Relaxed crystal structures

Li3GdS3 (P-31m), relaxed in r2SCAN:
{"group": "P-31m", "cell": {"a": 6.951, "c": 6.516}, "sites": [["Li", "6k", 0.3215, 0, 0.3688], ["Gd", "2c", "1/3", "2/3", 0], ["S", "6k", 0.351, 0, 0.7505]]}

MnGa2S4 (I-4), relaxed in r2SCANh:
{"group": "I-4", "cell": {"a": 5.475, "c": 10.235}, "sites": [["Mn", "2a", 0, 0, 0], ["Ga", "2b", 0, 0, 0.5], ["Ga", "2c", 0, 0.5, 0.25], ["S", "8g", 0.237, 0.2398, 0.3688]]}
